Relaxed crystal structures

VSi3C4 (P-43m), relaxed in r2SCAN:
{"group": "P-43m", "cell": {"a": 4.42}, "sites": [["V", "1a", 0, 0, 0], ["Si", "3c", 0, 0.5, 0.5], ["C", "4e", 0.2566, 0.2566, 0.2566]]}

V2Si3C3H2S4 (P3m1), relaxed in r2SCAN:
{"group": "P3m1", "cell": {"a": 3.135, "c": 22.727}, "sites": [["H", "1a", 0, 0, 0], ["C", "1a", 0, 0, 0.0485], ["Si", "1b", "1/3", "2/3", 0.0735], ["C", "1b", "1/3", "2/3", 0.157], ["Si", "1c", "2/3", "1/3", 0.184], ["C", "1c", "2/3", "1/3", 0.2674], ["Si", "1a", 0, 0, 0.2937], ["H", "1a", 0, 0, 0.3594], ["S", "1b", "1/3", "2/3", 0.4809], ["V", "1a", 0, 0, 0.5457], ["S", "1c", "2/3", "1/3", 0.6104], ["S", "1b", "1/3", "2/3", 0.7546], ["V", "1a", 0, 0, 0.8192], ["S", "1c", "2/3", "1/3", 0.8841]]}

VSi6C6HS2 (P3m1), relaxed in r2SCAN:
{"group": "P3m1", "cell": {"a": 3.098, "c": 45.511}, "sites": [["H", "1a", 0, 0, 0], ["C", "1a", 0, 0, 0.0242], ["Si", "1b", "1/3", "2/3", 0.0369], ["C", "1b", "1/3", "2/3", 0.0785], ["Si", "1c", "2/3", "1/3", 0.0922], ["C", "1c", "2/3", "1/3", 0.1337], ["Si", "1a", 0, 0, 0.1474], ["C", "1a", 0, 0, 0.189], ["Si", "1b", "1/3", "2/3", 0.2026], ["C", "1b", "1/3", "2/3", 0.2442], ["Si", "1c", "2/3", "1/3", 0.2579], ["C", "1c", "2/3", "1/3", 0.2994], ["Si", "1a", 0, 0, 0.3131], ["C", "1a", 0, 0, 0.3546], ["Si", "1b", "1/3", "2/3", 0.3683], ["C", "1b", "1/3", "2/3", 0.4098], ["Si", "1c", "2/3", "1/3", 0.4235], ["C", "1c", "2/3", "1/3", 0.465], ["Si", "1a", 0, 0, 0.4787], ["C", "1a", 0, 0, 0.5202], ["Si", "1b", "1/3", "2/3", 0.5339], ["C", "1b", "1/3", "2/3", 0.5754], ["Si", "1c", "2/3", "1/3", 0.5891], ["C", "1c", "2/3", "1/3", 0.6306], ["Si", "1a", 0, 0, 0.644], ["H", "1a", 0, 0, 0.6768], ["S", "1b", "1/3", "2/3", 0.7389], ["V", "1a", 0, 0, 0.7715], ["S", "1c", "2/3", "1/3", 0.8041], ["S", "1b", "1/3", "2/3", 0.8766], ["V", "1a", 0, 0, 0.9091], ["S", "1c", "2/3", "1/3", 0.9418]]}

Cs4Mg2CoMn(CN)12 (P4/mmm), relaxed in r2SCAN:
{"group": "P4/mmm", "cell": {"a": 7.353, "c": 10.422}, "sites": [["Mn", "1a", 0, 0, 0], ["Co", "1d", 0.5, 0.5, 0.5], ["Mg", "1c", 0.5, 0.5, 0], ["Mg", "1b", 0, 0, 0.5], ["Cs", "4i", 0, 0.5, 0.216], ["C", "4j", 0.1823, 0.1823, 0], ["N", "4j", 0.2958, 0.2958, 0], ["C", "2g", 0, 0, 0.1836], ["N", "2g", 0, 0, 0.2967], ["C", "4k", 0.3204, 0.3204, 0.5], ["N", "4k", 0.209, 0.209, 0.5], ["C", "2h", 0.5, 0.5, 0.3214], ["N", "2h", 0.5, 0.5, 0.2101]]}

Cs7TlMg4CoMn3(CN)24 (R3m), relaxed in r2SCAN:
{"group": "R3m", "cell": {"a": 14.815, "c": 17.978}, "sites": [["Co", "3a", 0, 0, 0.0018], ["Mg", "3a", 0, 0, 0.4994], ["Tl", "3a", 0, 0, 0.2983], ["Cs", "3a", 0, 0, 0.7371], ["Cs", "9b", 0.8393, 0.1607, 0.4217], ["Cs", "9b", 0.1582, 0.8418, 0.5798], ["Mg", "9b", 0.8332, 0.1668, 0.1677], ["Mn", "9b", 0.1672, 0.8328, 0.3335], ["C", "9b", 0.9402, 0.0598, 0.0612], ["C", "9b", 0.0594, 0.9406, 0.9417], ["N", "9b", 0.9024, 0.0976, 0.0967], ["N", "9b", 0.0963, 0.9037, 0.9045], ["C", "9b", 0.1063, 0.8937, 0.3926], ["C", "9b", 0.2277, 0.7723, 0.2716], ["N", "9b", 0.0673, 0.9327, 0.4273], ["N", "9b", 0.2649, 0.7351, 0.2335], ["C", "18c", 0.2897, 0.894, 0.3954], ["C", "18c", 0.0439, 0.7706, 0.2722], ["N", "18c", 0.3643, 0.9312, 0.4328], ["N", "18c", 0.9682, 0.732, 0.2359]]}

KTi(CN2)2 (R-3m), relaxed in r2SCAN:
{"group": "R-3m", "cell": {"a": 3.337, "c": 32.371}, "sites": [["Ti", "3a", 0, 0, 0], ["K", "3b", 0, 0, 0.5], ["N", "6c", 0, 0, 0.301], ["C", "6c", 0, 0, 0.2612], ["N", "6c", 0, 0, 0.2249]]}

CuMg17(CN2)18 (C2/m), relaxed in r2SCAN:
{"group": "C2/m", "cell": {"a": 5.634, "b": 3.268, "c": 84.719, "beta": 90}, "sites": [["Cu", "2a", 0, 0, 0], ["Mg", "2c", 0, 0, 0.5], ["Mg", "4i", 0.01, 0, 0.3332], ["Mg", "4i", 0.0204, 0, 0.1664], ["Mg", "4i", 0.3093, 0, 0.8892], ["Mg", "4i", 0.32, 0, 0.7224], ["Mg", "4i", 0.33, 0, 0.5556], ["Mg", "4i", 0.3401, 0, 0.3888], ["Mg", "4i", 0.3504, 0, 0.222], ["Mg", "4i", 0.3607, 0, 0.0552], ["C", "4i", 0.005, 0, 0.4166], ["C", "4i", 0.0152, 0, 0.2498], ["C", "4i", 0.0256, 0, 0.083], ["C", "4i", 0.2968, 0, 0.9726], ["C", "4i", 0.3146, 0, 0.8058], ["C", "4i", 0.325, 0, 0.639], ["C", "4i", 0.335, 0, 0.4722], ["C", "4i", 0.345, 0, 0.3054], ["C", "4i", 0.3556, 0, 0.1386], ["N", "4i", 0.0032, 0, 0.431], ["N", "4i", 0.0068, 0, 0.4022], ["N", "4i", 0.0133, 0, 0.2643], ["N", "4i", 0.0171, 0, 0.2354], ["N", "4i", 0.024, 0, 0.0975], ["N", "4i", 0.0273, 0, 0.0686], ["N", "4i", 0.2948, 0, 0.987], ["N", "4i", 0.3043, 0, 0.9581], ["N", "4i", 0.3128, 0, 0.8202], ["N", "4i", 0.3164, 0, 0.7913], ["N", "4i", 0.3232, 0, 0.6534], ["N", "4i", 0.3267, 0, 0.6245], ["N", "4i", 0.3333, 0, 0.4866], ["N", "4i", 0.3367, 0, 0.4578], ["N", "4i", 0.3433, 0, 0.3199], ["N", "4i", 0.3468, 0, 0.291], ["N", "4i", 0.3537, 0, 0.1531], ["N", "4i", 0.3574, 0, 0.1242]]}
